Relaxed structures: Pm-3m TmTl(110) on C2/m CuAl(10-1)

6 cells of TmTl(110) on 3 of CuAl(10-1), with [1-10] along [111]; the film is strained by +4.1% and −1.6% in the plane and −1.3% along its normal. The learned potential PET-MAD placed the film on the substrate, for up to three pairs of terminations. DFT then relaxed up to 6 Å on each side of the interface, with the rest of the substrate held and the rest of the film rigid, and the same atoms of each slab alone.

The interface (60 Al, 60 Cu, 30 Tl and 30 Tm atoms), relaxed in r2SCAN+rVV10:
180
Lattice="4.0622 9.7954 0 -12.1865 0 0 0 0 40.32" pbc="T T F"
Al -6.098 6.399 7.345
Al -2.036 6.399 7.345
Al 2.026 6.399 7.345
Al -8.126 8.195 7.83
Al -4.064 8.195 7.83
Al -0.001 8.195 7.83
Cu -8.126 1.003 8.181
Cu -4.063 1.003 8.181
Cu -0.001 1.003 8.181
Al -8.126 3.604 8.593
Al -4.064 3.604 8.593
Al -0.002 3.604 8.593
Al -6.095 9.722 8.927
Al -2.032 9.722 8.927
Al 2.03 9.722 8.927
Cu -10.156 2.321 9.074
Cu -6.094 2.321 9.074
Cu -2.032 2.321 9.074
Cu -10.157 4.835 9.224
Cu -6.095 4.835 9.224
Cu -2.033 4.835 9.224
Cu -6.096 7.428 9.55
Cu -2.034 7.428 9.55
Cu 2.029 7.428 9.55
Al -8.125 6.081 9.966
Al -4.063 6.081 9.966
Al -0.001 6.081 9.966
Cu -8.126 8.745 10.322
Cu -4.064 8.745 10.322
Cu -0.001 8.745 10.322
Al -8.126 1.45 10.561
Al -4.064 1.45 10.561
Al -0.002 1.45 10.561
Al -10.156 3.339 11.276
Al -6.094 3.339 11.276
Al -2.032 3.339 11.276
Cu -6.094 5.925 11.555
Cu -2.031 5.925 11.555
Cu 2.031 5.925 11.555
Al -6.093 8.65 11.818
Al -2.031 8.65 11.818
Al 2.031 8.65 11.818
Cu -8.126 7.272 12.46
Cu -4.063 7.272 12.46
Cu -0.001 7.272 12.46
Cu -8.126 0.006 12.638
Cu -4.064 0.006 12.638
Cu -0.002 0.006 12.638
Al -8.123 4.898 12.601
Al -4.061 4.898 12.601
Al 0.001 4.898 12.601
Cu -8.124 2.539 12.722
Cu -4.062 2.539 12.722
Cu 0 2.539 12.722
Al -10.155 1.212 13.405
Al -6.093 1.212 13.405
Al -2.031 1.212 13.405
Cu -10.155 3.843 13.715
Cu -6.093 3.843 13.715
Cu -2.031 3.843 13.715
Al -6.093 6.436 13.927
Al -2.031 6.436 13.927
Al 2.031 6.436 13.927
Al -8.124 8.278 14.688
Al -4.062 8.278 14.688
Al 0 8.278 14.688
Cu -8.124 1.076 14.9
Cu -4.062 1.076 14.9
Cu 0 1.076 14.9
Al -4.074 3.748 15.243
Al -0.01 3.746 15.244
Al -8.123 3.75 15.248
Cu -10.149 2.389 15.799
Cu -2.047 2.393 15.812
Cu -6.102 2.415 15.87
Al -6.109 0.028 16.05
Al -2.027 0.01 16.03
Cu -2.055 4.963 15.992
Cu 2.027 4.959 16.004
Al -10.149 0.006 16.052
Cu -6.093 4.948 16.065
Cu -6.096 7.414 16.174
Cu -2.051 7.429 16.168
Cu 2.02 7.423 16.176
Al -0.029 6.106 16.926
Al -8.13 6.108 16.965
Al -4.085 6.101 17.031
Cu -8.113 8.717 17.124
Cu -4.082 8.724 17.116
Cu -0.01 8.767 17.077
Al -8.128 1.564 17.301
Al -4.059 1.578 17.319
Al -0.005 1.555 17.255
Al -10.161 3.476 17.98
Al -2.057 3.508 17.987
Al -6.103 3.48 18.124
Cu -2.072 6.008 18.484
Cu 2.004 5.992 18.472
Cu -6.112 6.006 18.553
Al -2.056 8.587 18.608
Al 2.013 8.585 18.62
Al -6.102 8.549 18.704
Cu -8.168 0.069 19.33
Cu -0.077 0.078 19.323
Cu -0.046 2.623 19.313
Cu -0.018 7.372 19.289
Cu -4.065 0.05 19.362
Cu -8.158 2.549 19.489
Cu -4.094 2.615 19.471
Cu -8.146 7.361 19.453
Cu -4.059 7.409 19.496
Al -8.192 4.957 19.635
Al -0.04 5.036 19.641
Al -4.111 5.04 19.846
Al -10.252 1.321 19.86
Al -6.124 1.254 19.989
Al -2.071 1.348 19.974
Cu -10.29 3.809 20.345
Cu -1.993 3.784 20.361
Cu -6.122 3.718 20.572
Tm 2.02 6.808 21.429
Tm -6.494 6.23 21.702
Tm -1.205 8.612 21.656
Tl -7.689 9.018 21.942
Tm -8.676 0.231 22.083
Tm 0.057 2.369 22.104
Tl -0.816 5.404 22.315
Tl -3.693 6.93 22.3
Tl -8.806 3.764 22.406
Tl -2.614 0.3 22.468
Tm -3.602 3.581 22.459
Tl -6.09 1.846 22.66
Tl -8.327 6.375 24.606
Tl 0.619 7.851 24.705
Tl -10.268 1.404 24.796
Tm 1.244 4.643 24.77
Tm -5.651 7.954 24.774
Tl -1.514 3.001 24.912
Tl -4.941 4.857 24.926
Tm -2.111 6.358 24.906
Tl -2.881 9.459 24.85
Tm 3.315 9.532 24.861
Tm -4.204 1.249 24.975
Tm -7.515 3.079 25.006
Tm -8.604 0.577 27.45
Tl -2.511 0.577 27.45
Tl -5.896 2.21 27.45
Tm 0.197 2.21 27.45
Tl -9.281 3.842 27.45
Tm -3.188 3.842 27.45
Tm -6.573 5.475 27.45
Tl -0.48 5.475 27.45
Tl -3.865 7.107 27.45
Tm 2.228 7.107 27.45
Tl -7.25 8.74 27.45
Tm -1.157 8.74 27.45
Tl -10.296 1.405 30.099
Tm -4.202 1.398 30.098
Tm -7.587 3.03 30.098
Tl -1.494 3.037 30.099
Tl -4.88 4.67 30.099
Tm 1.215 4.663 30.098
Tl -8.265 6.302 30.099
Tm -2.171 6.296 30.098
Tm -5.556 7.928 30.098
Tl 0.537 7.935 30.099
Tl -2.849 9.568 30.099
Tm 3.246 9.561 30.098
Tm -8.609 0.585 32.766
Tm 0.192 2.218 32.766
Tm -3.193 3.85 32.766
Tm -6.578 5.483 32.766
Tm 2.223 7.116 32.766
Tm -1.162 8.748 32.766
Tl -2.514 0.58 32.873
Tl -5.899 2.213 32.873
Tl -9.284 3.845 32.873
Tl -0.483 5.478 32.873
Tl -3.868 7.111 32.873
Tl -7.253 8.743 32.873

The strained slab of Pm-3m TmTl(110) alone (30 Tl and 30 Tm atoms), relaxed in r2SCAN+rVV10:
60
Lattice="4.0622 9.7954 0 -12.1865 0 0 0 0 24" pbc="T T F"
Tl -2.658 0.362 6.683
Tl -6.034 1.99 6.687
Tl -9.428 3.627 6.684
Tl -0.618 5.255 6.689
Tl -4.012 6.892 6.682
Tl -7.387 8.52 6.688
Tm 0.029 2.089 6.845
Tm -6.742 5.355 6.845
Tm -1.326 8.621 6.845
Tm -8.774 0.457 6.857
Tm -3.358 3.722 6.857
Tm 2.059 6.987 6.857
Tl -10.35 1.45 9.424
Tl -1.532 3.071 9.423
Tl -4.933 4.715 9.424
Tl -8.302 6.337 9.423
Tl 0.483 7.98 9.424
Tl -2.886 9.602 9.423
Tm -4.225 1.444 9.453
Tm -7.616 3.058 9.455
Tm 1.192 4.709 9.454
Tm -2.2 6.323 9.455
Tm -5.578 7.973 9.453
Tm 3.216 9.588 9.455
Tm -8.639 0.66 12.024
Tl -2.545 0.66 12.024
Tl -5.93 2.293 12.024
Tm 0.163 2.293 12.024
Tl -9.316 3.925 12.024
Tm -3.222 3.925 12.024
Tm -6.607 5.558 12.024
Tl -0.514 5.558 12.024
Tl -3.899 7.191 12.024
Tm 2.194 7.191 12.024
Tl -7.284 8.823 12.024
Tm -1.191 8.823 12.024
Tl -10.33 1.488 14.673
Tm -4.236 1.481 14.672
Tm -7.621 3.114 14.672
Tl -1.529 3.121 14.673
Tm 1.18 4.746 14.672
Tl -4.914 4.753 14.673
Tl -8.299 6.386 14.673
Tm -2.205 6.379 14.672
Tm -5.59 8.011 14.672
Tl 0.502 8.018 14.673
Tm 3.211 9.644 14.672
Tl -2.883 9.651 14.673
Tm -8.644 0.668 17.34
Tm 0.158 2.301 17.34
Tm -3.227 3.934 17.34
Tm -6.613 5.566 17.34
Tm 2.189 7.199 17.34
Tm -1.196 8.831 17.34
Tl -2.549 0.664 17.448
Tl -5.934 2.296 17.448
Tl -9.319 3.929 17.448
Tl -0.518 5.561 17.448
Tl -3.903 7.194 17.448
Tl -7.288 8.826 17.448

The interface (60 Al, 60 Cu, 30 Tl and 30 Tm atoms), relaxed in r2SCAN+rVV10:
180
Lattice="4.0622 9.7954 0 -12.1865 0 0 0 0 38.4" pbc="T T F"
Al -8.126 8.262 6.537
Al -4.064 8.262 6.537
Al -0.002 8.262 6.537
Cu -8.126 1.041 6.79
Cu -4.063 1.041 6.79
Cu -0.001 1.041 6.79
Al -8.124 3.603 7.296
Al -4.062 3.603 7.296
Al 0 3.603 7.296
Al -6.094 9.745 7.555
Al -2.032 9.745 7.555
Al 2.03 9.745 7.555
Cu -10.156 2.34 7.664
Cu -6.093 2.34 7.664
Cu -2.031 2.34 7.664
Cu -10.156 4.844 7.876
Cu -6.094 4.844 7.876
Cu -2.031 4.844 7.876
Cu -6.094 7.388 7.869
Cu -2.032 7.388 7.869
Cu 2.03 7.388 7.869
Al -8.124 6.134 8.475
Al -4.062 6.134 8.475
Al 0 6.134 8.475
Cu -8.125 8.735 8.947
Cu -4.063 8.735 8.947
Cu -0.001 8.735 8.947
Al -8.124 1.433 9.177
Al -4.062 1.433 9.177
Al 0 1.433 9.177
Al -10.156 3.332 9.875
Al -6.093 3.332 9.875
Al -2.031 3.332 9.875
Cu -6.094 5.993 10.085
Cu -2.032 5.993 10.085
Cu 2.03 5.993 10.085
Al -6.094 8.627 10.377
Al -2.032 8.627 10.377
Al 2.03 8.627 10.377
Cu -8.126 7.27 11.05
Cu -4.063 7.27 11.05
Cu -0.001 7.27 11.05
Al -8.123 4.902 11.119
Al -4.061 4.902 11.119
Al 0.001 4.902 11.119
Cu -4.064 9.794 11.226
Cu -0.002 9.794 11.226
Cu 4.06 9.794 11.226
Cu -8.125 2.54 11.364
Cu -4.063 2.54 11.364
Cu -0.001 2.54 11.364
Al -10.155 1.212 11.973
Al -6.093 1.212 11.973
Al -2.031 1.212 11.973
Cu -10.155 3.843 12.284
Cu -6.093 3.843 12.284
Cu -2.031 3.843 12.284
Al -6.093 6.436 12.495
Al -2.031 6.436 12.495
Al 2.031 6.436 12.495
Al -8.124 8.278 13.256
Al -4.062 8.278 13.256
Al 0 8.278 13.256
Cu -8.124 1.076 13.468
Cu -4.062 1.076 13.468
Cu 0 1.076 13.468
Al -8.124 3.706 13.778
Al -4.062 3.706 13.778
Al 0 3.706 13.778
Cu -10.143 2.388 14.442
Cu -6.112 2.374 14.425
Cu -2.036 2.382 14.406
Cu -6.079 4.918 14.527
Cu 2.026 4.912 14.538
Al -10.132 0.027 14.636
Al -6.106 0.004 14.645
Al -2.051 0.012 14.596
Cu -2.027 4.919 14.558
Cu 2.015 7.448 14.714
Cu -6.072 7.454 14.72
Cu -2.041 7.434 14.752
Al -8.108 6.111 15.281
Al -4.048 6.094 15.357
Al -0.018 6.095 15.401
Cu -0.037 8.706 15.74
Cu -8.115 8.822 15.663
Cu -4.07 8.719 15.763
Al -4.085 1.519 15.892
Al -0.012 1.546 15.907
Al -8.113 1.508 15.955
Al -6.091 3.464 16.607
Al -2.06 3.459 16.594
Al -10.222 3.413 16.653
Cu -6.042 6.013 16.798
Cu 2.028 5.981 16.772
Cu -2.043 5.995 16.91
Al 1.972 8.609 17.217
Al -2.088 8.531 17.332
Al -6.043 8.629 17.324
Cu -8.111 7.339 17.614
Al -8.098 4.934 17.914
Cu -4.186 0.058 18.044
Cu -4.13 2.636 17.961
Cu -0.061 2.589 18.041
Cu -0.033 0.028 18.102
Cu -8.189 2.6 18.096
Al -4.095 4.998 18.122
Al 0.027 5.003 18.072
Cu -8.166 0.079 18.172
Al -2.153 1.291 18.489
Cu 0.011 7.431 18.466
Al -6.135 1.394 18.579
Cu -4.034 7.449 18.611
Al -10.261 1.431 18.732
Cu -2.039 3.706 19.037
Cu -6.131 3.886 19.123
Cu -10.149 3.993 19.075
Al 2.301 6.503 19.091
Al -6.32 6.495 19.157
Al -1.983 6.176 19.405
Tm -2.073 8.779 20.535
Tm -5.574 9.111 20.673
Tm -4.142 2.584 20.781
Tl 0.9 9.39 20.774
Tm -0.536 1.432 20.895
Tl -8.451 8.038 20.958
Tm -8 4.877 21.052
Tl -7.102 1.844 21.221
Tl -4.693 5.948 21.28
Tm 0.637 6.14 21.271
Tl -10.136 2.702 21.384
Tl -1.74 4.334 21.578
Tl -3.931 8.673 23.513
Tm 2.067 8.733 23.634
Tl -11.4 0.434 23.719
Tm -5.35 0.587 23.686
Tl -2.63 2.066 23.681
Tl -6.019 3.806 23.707
Tm -6.67 7.092 23.681
Tm 0.148 3.725 23.831
Tl -9.433 5.531 23.791
Tl -0.744 7.273 23.761
Tm -8.674 2.053 23.868
Tm -3.317 5.432 23.896
Tl -7.067 1.309 26.336
Tm -0.974 1.309 26.336
Tl -10.453 2.942 26.336
Tm -4.359 2.942 26.336
Tm -7.744 4.575 26.336
Tl -1.651 4.575 26.336
Tl -5.036 6.207 26.336
Tm 1.057 6.207 26.336
Tl -8.421 7.84 26.336
Tm -2.328 7.84 26.336
Tm -5.713 9.472 26.336
Tl 0.38 9.472 26.336
Tl -11.467 0.504 28.985
Tm -5.373 0.498 28.984
Tm -8.758 2.13 28.984
Tl -2.666 2.137 28.985
Tl -6.051 3.77 28.985
Tm 0.043 3.763 28.984
Tl -9.436 5.402 28.985
Tm -3.342 5.395 28.984
Tm -6.727 7.028 28.984
Tl -0.635 7.035 28.985
Tl -4.02 8.667 28.985
Tm 2.074 8.66 28.984
Tm -0.979 1.318 31.652
Tm -4.364 2.95 31.652
Tm -7.75 4.583 31.652
Tm 1.052 6.215 31.652
Tm -2.333 7.848 31.652
Tm -5.718 9.48 31.652
Tl -7.071 1.313 31.76
Tl -10.456 2.945 31.76
Tl -1.655 4.578 31.76
Tl -5.04 6.21 31.76
Tl -8.425 7.843 31.76
Tl 0.377 9.476 31.76

The interface (60 Al, 60 Cu, 30 Tl and 30 Tm atoms), relaxed in r2SCAN+rVV10:
180
Lattice="4.0622 9.7954 0 -12.1865 0 0 0 0 40.32" pbc="T T F"
Cu -6.094 6.043 7.328
Cu -2.032 6.043 7.328
Cu 2.03 6.043 7.328
Al -6.094 8.544 7.839
Al -2.032 8.544 7.839
Al 2.03 8.544 7.839
Al -8.125 4.831 8.022
Al -4.063 4.831 8.022
Al -0.001 4.831 8.022
Cu -8.124 7.257 8.133
Cu -4.062 7.257 8.133
Cu 0 7.257 8.133
Cu -8.125 9.779 8.382
Cu -4.063 9.779 8.382
Cu 0 9.779 8.382
Cu -8.124 2.511 8.617
Cu -4.062 2.511 8.617
Cu 0 2.511 8.617
Al -10.155 1.268 8.982
Al -6.093 1.268 8.982
Al -2.03 1.268 8.982
Cu -10.156 3.859 9.203
Cu -6.094 3.859 9.203
Cu -2.032 3.859 9.203
Al -6.094 6.321 9.682
Al -2.032 6.321 9.682
Al 2.03 6.321 9.682
Al -8.126 8.22 10.344
Al -4.064 8.22 10.344
Al -0.001 8.22 10.344
Cu -8.125 1.043 10.628
Cu -4.063 1.043 10.628
Cu -0.001 1.043 10.628
Al -8.124 3.772 10.798
Al -4.062 3.772 10.798
Al 0 3.772 10.798
Cu -10.156 2.398 11.475
Cu -6.094 2.398 11.475
Cu -2.032 2.398 11.475
Al -10.155 0.008 11.598
Al -6.092 0.008 11.598
Al -2.03 0.008 11.598
Cu -10.157 4.889 11.684
Cu -6.095 4.889 11.684
Cu -2.033 4.889 11.684
Cu -6.093 7.441 11.851
Cu -2.031 7.441 11.851
Cu 2.031 7.441 11.851
Al -8.124 6.117 12.44
Al -4.062 6.117 12.44
Al 0 6.117 12.44
Cu -8.124 8.748 12.75
Cu -4.062 8.748 12.75
Cu 0 8.748 12.75
Al -8.124 1.545 12.962
Al -4.062 1.545 12.962
Al 0 1.545 12.962
Al -10.155 3.388 13.723
Al -6.093 3.388 13.723
Al -2.031 3.388 13.723
Cu -6.093 5.981 13.934
Cu -2.031 5.981 13.934
Cu 2.031 5.981 13.934
Al -6.093 8.611 14.245
Al -2.031 8.611 14.245
Al 2.031 8.611 14.245
Cu -8.121 7.312 14.948
Cu -4.071 7.294 14.905
Cu 0 7.305 14.921
Cu -8.111 0.029 15.026
Cu -0.004 0.026 15.042
Al -8.125 4.934 15.046
Al -0.014 4.928 15.044
Cu -4.046 0.025 15.062
Al -4.063 4.92 15.08
Cu -8.115 2.547 15.174
Cu -4.055 2.537 15.175
Cu 0.002 2.549 15.169
Al -10.138 1.202 15.833
Al -6.072 1.196 15.864
Al -2.027 1.202 15.92
Cu -2.042 3.841 16.137
Cu -10.169 3.901 16.102
Cu -6.103 3.871 16.117
Al -2.029 6.494 16.35
Al -6.108 6.503 16.368
Al 2.037 6.511 16.37
Al -4.071 8.319 17.142
Al -8.154 8.312 17.231
Al 0.038 8.337 17.186
Cu 0.007 1.093 17.313
Cu -8.094 1.055 17.352
Cu -4.021 1.075 17.409
Al -8.142 3.735 17.649
Al -4.085 3.667 17.672
Al -0.037 3.714 17.666
Cu -10.143 2.388 18.151
Cu -6.1 2.36 18.215
Cu -6.155 4.978 18.347
Cu -2.116 4.976 18.35
Cu 1.963 5.002 18.356
Cu -1.984 2.407 18.484
Cu -2.12 7.447 18.547
Al -10.109 0.007 18.572
Cu -6.176 7.434 18.618
Cu 2.056 7.423 18.646
Al -6.029 0.004 18.653
Al -1.96 0.015 18.711
Al -0.111 6.115 19.119
Al -4.196 6.149 19.31
Al -8.169 6.008 19.518
Cu -4.023 8.765 19.638
Al 0.245 1.626 19.731
Cu 0.02 8.547 19.703
Al -8.023 1.661 19.817
Cu -8.078 8.724 19.772
Al -3.997 1.424 19.93
Al -9.749 3.615 20.205
Al -5.751 3.61 20.289
Al -2.851 3.834 20.336
Tm -2.219 7.131 21.396
Tm 1.374 6.129 21.665
Tm -5.876 9.429 21.68
Tm -1.391 0.685 21.892
Tl -8.096 7.333 22.147
Tl -5.053 5.986 22.226
Tl -7.045 0.67 22.335
Tl 0.012 9.101 22.314
Tl -10.952 2.597 22.441
Tm -7.867 3.959 22.373
Tl -1.354 4.31 22.51
Tm -4.349 2.692 22.658
Tl -4.125 8.271 24.612
Tl -11.54 0.002 24.744
Tl -0.702 6.69 24.72
Tm 2.017 8.229 24.711
Tm -8.895 1.669 24.843
Tl -9.618 5.054 24.822
Tm -6.774 6.622 24.829
Tm -5.489 0.026 24.93
Tm -3.421 5.143 24.935
Tl -2.667 1.638 24.957
Tl -6.196 3.353 25.009
Tm -0.077 3.355 25.036
Tl -7.153 0.91 27.454
Tm -1.06 0.91 27.454
Tl -10.539 2.543 27.454
Tm -4.445 2.543 27.454
Tm -7.83 4.176 27.454
Tl -1.737 4.176 27.454
Tl -5.122 5.808 27.454
Tm 0.971 5.808 27.454
Tl -8.508 7.441 27.454
Tm -2.414 7.441 27.454
Tm -5.799 9.073 27.454
Tl 0.294 9.073 27.454
Tl -11.553 0.106 30.103
Tm -5.459 0.099 30.102
Tm -8.844 1.731 30.102
Tl -2.752 1.738 30.103
Tl -6.137 3.371 30.103
Tm -0.043 3.364 30.102
Tl -9.522 5.003 30.103
Tm -3.428 4.996 30.102
Tm -6.813 6.629 30.102
Tl -0.721 6.636 30.103
Tl -4.106 8.268 30.103
Tm 1.988 8.261 30.102
Tm -1.065 0.919 32.77
Tm -4.451 2.551 32.77
Tm -7.836 4.184 32.77
Tm 0.966 5.816 32.77
Tm -2.419 7.449 32.77
Tm -5.805 9.082 32.77
Tl -7.157 0.914 32.878
Tl -10.542 2.546 32.878
Tl -1.741 4.179 32.878
Tl -5.126 5.812 32.878
Tl -8.511 7.444 32.878
Tl 0.29 9.077 32.878
